Relaxed structures: F-43m ZnS(100) on Amm2 KNbO3(010)

6 cells of ZnS(100) on 4 of KNbO3(010), with [011] along [100]; the film is strained by +4.4% and +0.1% in the plane and −2.7% along its normal. The learned potential PET-MAD placed the film on the substrate, for up to three pairs of terminations. DFT then relaxed up to 6 Å on each side of the interface, with the rest of the substrate held and the rest of the film rigid, and the same atoms of each slab alone.

The interface (28 K, 28 Nb, 84 O, 42 S and 42 Zn atoms), relaxed in r2SCAN+rVV10:
224
Lattice="-7.9309 0 0 -3.9654 -11.4028 0 0 0 51.84" pbc="T T F"
O -9.913 -9.835 6.629
O -5.947 -9.835 6.629
O -5.947 -4.133 6.629
O -1.982 -4.133 6.629
K -7.929 -11.373 7.594
K -3.964 -11.373 7.594
K -7.929 -5.671 7.594
K -3.964 -5.671 7.594
O -7.931 -8.299 7.885
O -3.965 -8.299 7.885
O -7.931 -2.597 7.885
O -3.966 -2.597 7.885
Nb -9.914 -8.703 7.983
Nb -5.949 -8.703 7.983
Nb -5.949 -3.001 7.983
Nb -1.983 -3.001 7.983
O -9.914 -6.888 9.214
O -5.948 -6.888 9.214
O -5.948 -1.187 9.214
O -1.983 -1.187 9.214
O -9.914 -9.836 9.417
O -5.949 -9.836 9.417
O -5.949 -4.134 9.417
O -1.984 -4.134 9.417
Nb -9.899 -5.802 10.731
Nb -5.934 -5.802 10.731
Nb -5.934 -0.101 10.731
Nb -1.968 -0.101 10.731
O -7.932 -11.312 10.754
O -3.967 -11.312 10.754
K -7.928 -8.545 10.779
K -3.962 -8.545 10.779
O -7.932 -5.61 10.754
O -3.967 -5.61 10.754
K -7.928 -2.843 10.779
K -3.962 -2.843 10.779
O -9.914 -7.048 12.146
O -5.948 -7.048 12.146
O -5.948 -1.347 12.146
O -1.983 -1.347 12.146
O -9.914 -9.899 12.172
O -5.948 -9.899 12.172
O -5.948 -4.197 12.172
O -1.983 -4.197 12.172
Nb -9.914 -8.647 13.58
Nb -5.948 -8.647 13.58
O -7.931 -8.465 13.58
O -3.965 -8.465 13.58
K -7.931 -5.719 13.58
K -3.965 -5.719 13.58
Nb -5.948 -2.946 13.58
Nb -1.983 -2.946 13.58
O -7.931 -2.764 13.58
O -3.965 -2.764 13.58
K -7.931 -0.018 13.58
K -3.965 -0.018 13.58
O -9.914 -9.899 14.988
O -5.948 -9.899 14.988
O -9.914 -7.048 15.014
O -5.948 -7.048 15.014
O -5.948 -4.197 14.988
O -1.983 -4.197 14.988
O -5.948 -1.347 15.014
O -1.983 -1.347 15.014
O -7.931 -11.316 16.422
O -3.965 -11.316 16.422
K -7.931 -8.57 16.422
K -3.965 -8.57 16.422
Nb -9.914 -5.797 16.422
Nb -5.948 -5.797 16.422
O -7.931 -5.614 16.422
O -3.965 -5.614 16.422
K -7.931 -2.868 16.422
K -3.965 -2.868 16.422
Nb -5.948 -0.095 16.422
Nb -1.983 -0.095 16.422
O -9.914 -7.048 17.83
O -5.948 -7.048 17.83
O -5.948 -1.347 17.83
O -1.983 -1.347 17.83
O -9.914 -9.899 17.855
O -5.948 -9.899 17.855
O -5.948 -4.197 17.855
O -1.983 -4.197 17.855
Nb -9.914 -8.647 19.263
Nb -5.948 -8.647 19.263
O -7.931 -8.465 19.263
O -3.965 -8.465 19.263
K -7.931 -5.719 19.263
K -3.965 -5.719 19.263
Nb -5.948 -2.946 19.263
Nb -1.983 -2.946 19.263
O -7.931 -2.764 19.263
O -3.965 -2.764 19.263
K -7.931 -0.018 19.263
K -3.965 -0.018 19.263
O -9.913 -9.95 20.634
O -5.952 -1.373 20.644
O -5.948 -9.914 20.67
O -9.911 -7.083 20.706
O -5.95 -4.216 20.684
O -1.985 -4.198 20.695
O -1.985 -1.375 20.689
O -5.948 -7.056 20.75
K -7.907 -8.573 22.043
K -3.968 -8.573 22.035
Nb -5.934 -0.067 22.026
O -7.936 -11.388 22.058
O -3.968 -11.384 22.06
Nb -9.905 -5.823 22.111
Nb -5.941 -5.682 22.134
O -7.944 -5.629 22.112
O -3.956 -5.632 22.107
K -7.952 -2.884 22.107
K -3.958 -2.882 22.113
Nb -1.968 -0.13 22.131
O -9.927 -9.972 23.369
O -9.923 -7.035 23.52
O -5.936 -4.281 23.533
O -5.942 -1.413 23.452
O -1.974 -1.429 23.513
O -5.969 -10.088 23.598
O -5.96 -7.007 23.634
O -1.976 -4.287 23.73
O -7.951 -8.564 24.702
O -3.967 -8.574 24.702
Nb -5.88 -8.569 24.758
K -11.748 -11.39 24.916
Nb -9.844 -8.744 24.857
O -7.943 -2.771 24.878
O -3.925 -2.777 24.887
Nb -6.035 -2.723 24.913
K -4.106 -0.019 24.921
K -7.965 -5.741 25.035
K -3.933 -5.739 24.981
Nb -2.052 -2.918 24.973
O -9.908 -10.013 26.172
O -5.925 -1.509 26.288
O -5.981 -8.434 26.587
O -1.966 -3.773 26.736
S -5.896 -4.433 26.799
S -1.973 -0.478 26.753
S -9.979 -7.237 26.876
Zn -5.965 -9.873 27.898
Zn -9.929 -9.276 28
Zn -1.995 -5.316 27.984
Zn -5.909 -2.409 28.014
Zn -1.952 -2.216 28.122
Zn -5.947 -5.764 28.551
S -7.951 -9.694 29.21
S -3.97 -9.695 29.21
S -7.864 -2.163 29.309
S -3.977 -2.162 29.318
S -8.023 -5.858 29.418
S -3.877 -5.854 29.442
Zn -7.955 -7.865 30.647
Zn -7.909 -0.189 30.586
Zn -3.977 -0.186 30.591
Zn -3.944 -7.868 30.651
Zn -7.909 -3.962 30.753
Zn -3.973 -3.957 30.767
S -9.913 -7.819 31.941
S -5.95 -7.802 31.903
S -5.944 -0.199 31.905
S -1.976 -0.197 31.883
S -5.944 -3.998 31.99
S -1.972 -3.99 31.971
Zn -9.909 -9.703 33.276
Zn -5.944 -9.703 33.276
Zn -9.909 -5.902 33.276
Zn -5.944 -5.902 33.276
Zn -5.944 -2.101 33.276
Zn -1.978 -2.101 33.276
S -7.927 -9.702 34.545
S -3.961 -9.702 34.545
S -7.927 -5.901 34.545
S -3.961 -5.901 34.545
S -7.927 -2.1 34.545
S -3.961 -2.1 34.545
Zn -7.926 -7.802 35.888
Zn -3.961 -7.802 35.888
Zn -7.926 -4.001 35.888
Zn -3.961 -4.001 35.888
Zn -7.926 -0.2 35.888
Zn -3.961 -0.2 35.888
S -9.909 -7.802 37.157
S -5.944 -7.802 37.157
S -5.944 -4.001 37.157
S -1.978 -4.001 37.157
S -5.944 -0.2 37.157
S -1.978 -0.2 37.157
Zn -9.909 -9.703 38.499
Zn -5.944 -9.703 38.499
Zn -9.909 -5.902 38.499
Zn -5.944 -5.902 38.499
Zn -5.944 -2.101 38.499
Zn -1.978 -2.101 38.499
S -3.962 -9.701 39.745
S -7.927 -5.9 39.745
S -3.962 -2.099 39.745
S -7.926 -9.702 39.781
S -3.961 -5.901 39.781
S -7.926 -2.1 39.781
Zn -7.926 -7.77 41.103
Zn -3.961 -7.833 41.106
Zn -7.926 -4.032 41.106
Zn -3.961 -3.969 41.103
Zn -7.926 -0.168 41.103
Zn -3.961 -0.231 41.106
S -9.908 -7.8 42.387
S -5.945 -7.798 42.386
S -5.942 -3.999 42.387
S -1.98 -3.997 42.386
S -5.945 -0.196 42.386
S -1.977 -0.198 42.387
Zn -9.407 -9.699 43.633
Zn -6.452 -9.697 43.627
Zn -5.442 -5.898 43.633
Zn -2.486 -5.897 43.627
Zn -6.452 -2.096 43.627
Zn -1.476 -2.098 43.633
S -7.926 -9.707 45.214
S -3.961 -5.906 45.214
S -7.926 -2.105 45.214

The strained slab of F-43m ZnS(100) alone (42 S and 42 Zn atoms), relaxed in r2SCAN+rVV10:
84
Lattice="-7.9309 0 0 -3.9654 -11.4028 0 0 0 32" pbc="T T F"
S -9.909 -7.817 6.638
S -5.943 -4.017 6.639
S -1.978 -0.215 6.639
Zn -5.942 -10.17 8.255
Zn -9.907 -9.264 8.255
Zn -9.908 -6.37 8.254
Zn -5.942 -5.464 8.255
Zn -5.942 -2.569 8.255
Zn -1.977 -1.662 8.256
S -7.925 -9.717 9.442
S -3.959 -9.717 9.442
S -7.925 -5.917 9.442
S -3.959 -5.917 9.442
S -7.925 -2.116 9.442
S -3.96 -2.116 9.443
Zn -7.899 -7.817 10.798
Zn -3.982 -7.817 10.798
Zn -7.948 -4.016 10.798
Zn -3.934 -4.016 10.798
Zn -7.899 -0.215 10.798
Zn -3.982 -0.215 10.798
S -9.906 -7.818 12.055
S -5.941 -7.818 12.072
S -5.941 -4.017 12.055
S -1.975 -4.017 12.072
S -5.941 -0.216 12.072
S -1.975 -0.216 12.055
Zn -9.904 -9.719 13.405
Zn -5.938 -9.719 13.405
Zn -9.904 -5.918 13.405
Zn -5.938 -5.918 13.405
Zn -5.938 -2.117 13.405
Zn -1.973 -2.117 13.405
S -7.921 -9.719 14.674
S -3.956 -9.719 14.674
S -7.921 -5.918 14.674
S -3.956 -5.918 14.674
S -7.921 -2.117 14.674
S -3.956 -2.117 14.674
Zn -7.921 -7.819 16.017
Zn -3.956 -7.819 16.017
Zn -7.921 -4.018 16.017
Zn -3.956 -4.018 16.017
Zn -7.921 -0.217 16.017
Zn -3.956 -0.217 16.017
S -9.904 -7.818 17.286
S -5.939 -7.818 17.286
S -5.939 -4.017 17.286
S -1.973 -4.017 17.286
S -5.939 -0.216 17.286
S -1.973 -0.216 17.286
Zn -9.904 -9.719 18.629
Zn -5.938 -9.719 18.629
Zn -9.904 -5.918 18.629
Zn -5.938 -5.918 18.629
Zn -5.938 -2.117 18.629
Zn -1.973 -2.117 18.629
S -7.921 -9.718 19.91
S -3.956 -9.717 19.875
S -7.922 -5.916 19.875
S -3.956 -5.917 19.91
S -7.921 -2.116 19.91
S -3.956 -2.115 19.875
Zn -7.921 -7.786 21.232
Zn -3.955 -7.849 21.236
Zn -7.921 -4.048 21.236
Zn -3.955 -3.985 21.232
Zn -7.921 -0.184 21.232
Zn -3.955 -0.247 21.236
S -9.902 -7.816 22.516
S -5.939 -7.815 22.515
S -5.937 -4.015 22.516
S -1.974 -4.014 22.515
S -5.939 -0.213 22.515
S -1.971 -0.214 22.516
Zn -9.402 -9.716 23.762
Zn -6.446 -9.714 23.757
Zn -5.436 -5.915 23.762
Zn -2.481 -5.913 23.757
Zn -6.446 -2.112 23.757
Zn -1.471 -2.114 23.762
S -7.921 -9.724 25.343
S -3.955 -5.923 25.343
S -7.921 -2.122 25.343

The interface (28 K, 28 Nb, 84 O, 42 S and 42 Zn atoms), relaxed in r2SCAN+rVV10:
224
Lattice="-7.9309 0 0 -3.9654 -11.4028 0 0 0 51.2" pbc="T T F"
O -9.913 -9.835 6.604
O -5.947 -9.835 6.604
O -5.947 -4.133 6.604
O -1.982 -4.133 6.604
K -7.929 -11.373 7.569
K -3.964 -11.373 7.569
K -7.929 -5.671 7.569
K -3.964 -5.671 7.569
O -7.931 -8.299 7.86
O -3.965 -8.299 7.86
O -7.931 -2.597 7.86
O -3.966 -2.597 7.86
Nb -9.914 -8.703 7.958
Nb -5.949 -8.703 7.958
Nb -5.949 -3.001 7.958
Nb -1.983 -3.001 7.958
O -9.914 -6.888 9.189
O -5.948 -6.888 9.189
O -5.948 -1.187 9.189
O -1.983 -1.187 9.189
O -9.914 -9.836 9.392
O -5.949 -9.836 9.392
O -5.949 -4.134 9.392
O -1.984 -4.134 9.392
O -7.932 -11.312 10.73
O -3.967 -11.312 10.73
Nb -9.899 -5.802 10.706
Nb -5.934 -5.802 10.706
O -7.932 -5.61 10.73
O -3.967 -5.61 10.73
Nb -5.934 -0.101 10.706
Nb -1.968 -0.101 10.706
K -7.928 -8.545 10.754
K -3.962 -8.545 10.754
K -7.928 -2.843 10.754
K -3.962 -2.843 10.754
O -9.914 -9.899 12.147
O -5.948 -9.899 12.147
O -9.914 -7.048 12.122
O -5.948 -7.048 12.122
O -5.948 -4.197 12.147
O -1.983 -4.197 12.147
O -5.948 -1.347 12.122
O -1.983 -1.347 12.122
Nb -9.914 -8.647 13.555
Nb -5.948 -8.647 13.555
O -7.931 -8.465 13.555
O -3.965 -8.465 13.555
K -7.931 -5.719 13.555
K -3.965 -5.719 13.555
Nb -5.948 -2.946 13.555
Nb -1.983 -2.946 13.555
O -7.931 -2.764 13.555
O -3.965 -2.764 13.555
K -7.931 -0.018 13.555
K -3.965 -0.018 13.555
O -9.914 -9.899 14.963
O -5.948 -9.899 14.963
O -9.914 -7.048 14.989
O -5.948 -7.048 14.989
O -5.948 -4.197 14.963
O -1.983 -4.197 14.963
O -5.948 -1.347 14.989
O -1.983 -1.347 14.989
O -7.931 -11.316 16.397
O -3.965 -11.316 16.397
K -7.931 -8.57 16.397
K -3.965 -8.57 16.397
Nb -9.914 -5.797 16.397
Nb -5.948 -5.797 16.397
O -7.931 -5.614 16.397
O -3.965 -5.614 16.397
K -7.931 -2.868 16.397
K -3.965 -2.868 16.397
Nb -5.948 -0.095 16.397
Nb -1.983 -0.095 16.397
O -9.914 -9.899 17.83
O -5.948 -9.899 17.83
O -9.914 -7.048 17.805
O -5.948 -7.048 17.805
O -5.948 -4.197 17.83
O -1.983 -4.197 17.83
O -5.948 -1.347 17.805
O -1.983 -1.347 17.805
Nb -9.914 -8.647 19.238
Nb -5.948 -8.647 19.238
O -7.931 -8.465 19.238
O -3.965 -8.465 19.238
K -7.931 -5.719 19.238
K -3.965 -5.719 19.238
Nb -5.948 -2.946 19.238
Nb -1.983 -2.946 19.238
O -7.931 -2.764 19.238
O -3.965 -2.764 19.238
K -7.931 -0.018 19.238
K -3.965 -0.018 19.238
O -5.946 -9.915 20.616
O -5.956 -4.203 20.623
O -1.988 -4.244 20.593
O -9.911 -9.896 20.657
O -9.922 -7.085 20.741
O -5.956 -7.09 20.725
O -5.947 -1.364 20.734
O -1.983 -1.396 20.731
K -7.909 -8.544 22.015
K -3.953 -8.547 22.021
O -7.95 -5.617 22.034
O -3.978 -5.615 22.032
K -7.916 -2.83 22.022
K -3.978 -2.833 22.022
O -7.939 -11.294 22.07
O -3.954 -11.296 22.068
Nb -5.871 -5.802 22.111
Nb -9.838 -5.736 22.077
Nb -5.942 -0.073 22.101
Nb -1.976 -0.096 22.111
O -1.995 -4.018 23.242
O -5.945 -9.807 23.37
O -5.967 -4.12 23.374
O -9.913 -9.882 23.559
O -5.961 -6.865 23.632
O -5.947 -1.192 23.631
O -1.981 -1.128 23.636
O -9.936 -6.775 23.69
Nb -9.872 -8.462 24.731
Nb -5.919 -8.661 24.778
O -7.899 -8.278 24.802
O -4.019 -8.285 24.799
Nb -5.957 -2.96 24.76
Nb -1.989 -3.039 24.789
O -7.937 -2.589 24.906
O -3.966 -2.594 24.902
K -11.777 -11.286 25.339
K -8.028 -11.302 25.318
K -7.854 -5.736 26.023
K -4.038 -5.742 26.011
O -1.983 -4.323 25.977
O -5.959 -9.806 26.205
O -5.949 -4.002 26.241
O -9.94 -9.001 26.451
Zn -5.96 -10.686 28.011
Zn -9.933 -7.978 28.146
Zn -5.953 -3.626 28.253
S -11.82 -11.207 28.581
S -8.032 -11.209 28.576
S -7.845 -7.429 28.637
S -4.088 -7.425 28.64
S -8.089 -3.603 28.678
S -3.818 -3.603 28.679
Zn -7.931 -9.342 30.016
Zn -3.993 -9.339 30.018
Zn -7.976 -5.518 30.017
Zn -3.943 -5.516 30.02
Zn -7.98 -1.684 29.995
Zn -3.936 -1.683 29.995
S -9.927 -9.315 31.276
S -5.962 -9.319 31.295
S -5.96 -5.509 31.272
S -1.993 -5.524 31.312
S -5.958 -1.694 31.253
S -1.993 -1.687 31.303
Zn -9.924 -11.229 32.623
Zn -5.959 -11.213 32.649
Zn -9.924 -7.418 32.639
Zn -5.959 -7.392 32.625
Zn -5.959 -3.596 32.606
Zn -1.993 -3.602 32.627
S -7.941 -11.208 33.893
S -3.976 -11.208 33.893
S -7.941 -7.407 33.893
S -3.976 -7.407 33.893
S -7.941 -3.606 33.893
S -3.976 -3.606 33.893
Zn -7.941 -9.308 35.236
Zn -3.976 -9.308 35.236
Zn -7.941 -5.507 35.236
Zn -3.976 -5.507 35.236
Zn -7.941 -1.706 35.236
Zn -3.976 -1.706 35.236
S -9.924 -9.307 36.505
S -5.959 -9.307 36.505
S -5.959 -5.506 36.505
S -1.993 -5.506 36.505
S -5.959 -1.705 36.505
S -1.993 -1.705 36.505
Zn -9.924 -11.208 37.847
Zn -5.958 -11.208 37.847
Zn -9.924 -7.407 37.847
Zn -5.958 -7.407 37.847
Zn -5.958 -3.606 37.847
Zn -1.993 -3.606 37.847
S -7.941 -11.208 39.116
S -3.976 -11.208 39.116
S -7.941 -7.407 39.116
S -3.976 -7.407 39.116
S -7.941 -3.606 39.116
S -3.976 -3.606 39.116
Zn -7.939 -9.307 40.439
Zn -3.973 -5.506 40.439
Zn -7.939 -1.705 40.439
Zn -3.973 -9.307 40.46
Zn -7.938 -5.506 40.46
Zn -3.973 -1.706 40.46
S -9.906 -9.308 41.725
S -5.972 -9.307 41.724
S -5.94 -5.507 41.725
S -2.007 -5.506 41.724
S -5.973 -1.706 41.724
S -1.975 -1.706 41.725
Zn -9.922 -11.209 43.079
Zn -5.955 -11.208 43.077
Zn -9.921 -7.407 43.077
Zn -5.957 -7.408 43.079
Zn -5.955 -3.606 43.077
Zn -1.992 -3.607 43.079
S -3.975 -10.996 44.396
S -3.973 -7.61 44.393
S -7.94 -7.195 44.396
S -7.938 -3.809 44.393
S -3.975 -3.394 44.396
S -3.973 -0.008 44.393
Zn -7.941 -9.303 44.587
Zn -3.976 -5.502 44.587
Zn -7.941 -1.701 44.587

The strained slab of F-43m ZnS(100) alone (42 S and 42 Zn atoms), relaxed in r2SCAN+rVV10:
84
Lattice="-7.9309 0 0 -3.9654 -11.4028 0 0 0 30.24" pbc="T T F"
Zn -5.959 -11.202 7.065
Zn -9.924 -7.4 7.064
Zn -5.959 -3.6 7.064
S -11.762 -11.201 7.205
S -8.084 -11.2 7.21
S -7.797 -7.399 7.205
S -4.119 -7.4 7.209
S -8.084 -3.599 7.21
S -3.832 -3.599 7.205
Zn -7.939 -9.299 8.586
Zn -3.973 -9.301 8.586
Zn -7.939 -5.5 8.586
Zn -3.974 -5.499 8.586
Zn -7.94 -1.698 8.586
Zn -3.973 -1.699 8.586
S -9.922 -9.29 9.876
S -5.957 -9.312 9.874
S -5.957 -5.489 9.875
S -1.991 -5.511 9.873
S -5.957 -1.71 9.873
S -1.991 -1.688 9.875
Zn -9.919 -11.203 11.208
Zn -5.954 -11.201 11.227
Zn -9.919 -7.4 11.227
Zn -5.954 -7.402 11.208
Zn -5.954 -3.599 11.227
Zn -1.988 -3.601 11.208
S -7.937 -11.203 12.482
S -3.971 -11.203 12.482
S -7.937 -7.402 12.482
S -3.971 -7.402 12.482
S -7.937 -3.601 12.482
S -3.971 -3.601 12.482
Zn -7.936 -9.303 13.825
Zn -3.971 -9.303 13.825
Zn -7.936 -5.502 13.825
Zn -3.971 -5.502 13.825
Zn -7.936 -1.701 13.825
Zn -3.971 -1.701 13.825
S -9.919 -9.303 15.093
S -5.954 -9.303 15.093
S -5.954 -5.502 15.093
S -1.988 -5.502 15.093
S -5.954 -1.701 15.093
S -1.988 -1.701 15.093
Zn -9.919 -11.204 16.436
Zn -5.954 -11.204 16.436
Zn -9.919 -7.403 16.436
Zn -5.954 -7.403 16.436
Zn -5.954 -3.602 16.436
Zn -1.988 -3.602 16.436
S -7.937 -11.203 17.705
S -3.971 -11.203 17.705
S -7.937 -7.402 17.705
S -3.971 -7.402 17.705
S -7.937 -3.601 17.705
S -3.971 -3.601 17.705
Zn -7.934 -9.303 19.028
Zn -3.968 -9.303 19.049
Zn -7.933 -5.502 19.049
Zn -3.968 -5.502 19.028
Zn -7.934 -1.701 19.028
Zn -3.968 -1.701 19.049
S -9.901 -9.303 20.313
S -5.968 -9.303 20.313
S -5.935 -5.502 20.313
S -2.002 -5.502 20.313
S -5.968 -1.701 20.313
S -1.97 -1.701 20.313
Zn -9.918 -11.204 21.667
Zn -5.951 -11.204 21.666
Zn -9.916 -7.403 21.666
Zn -5.952 -7.403 21.667
Zn -5.951 -3.602 21.666
Zn -1.987 -3.602 21.667
S -3.97 -10.991 22.985
S -3.968 -7.605 22.982
S -7.935 -7.19 22.985
S -7.934 -3.804 22.982
S -3.97 -3.389 22.985
S -3.968 -0.004 22.982
Zn -7.936 -9.298 23.176
Zn -3.971 -5.497 23.176
Zn -7.936 -1.697 23.176
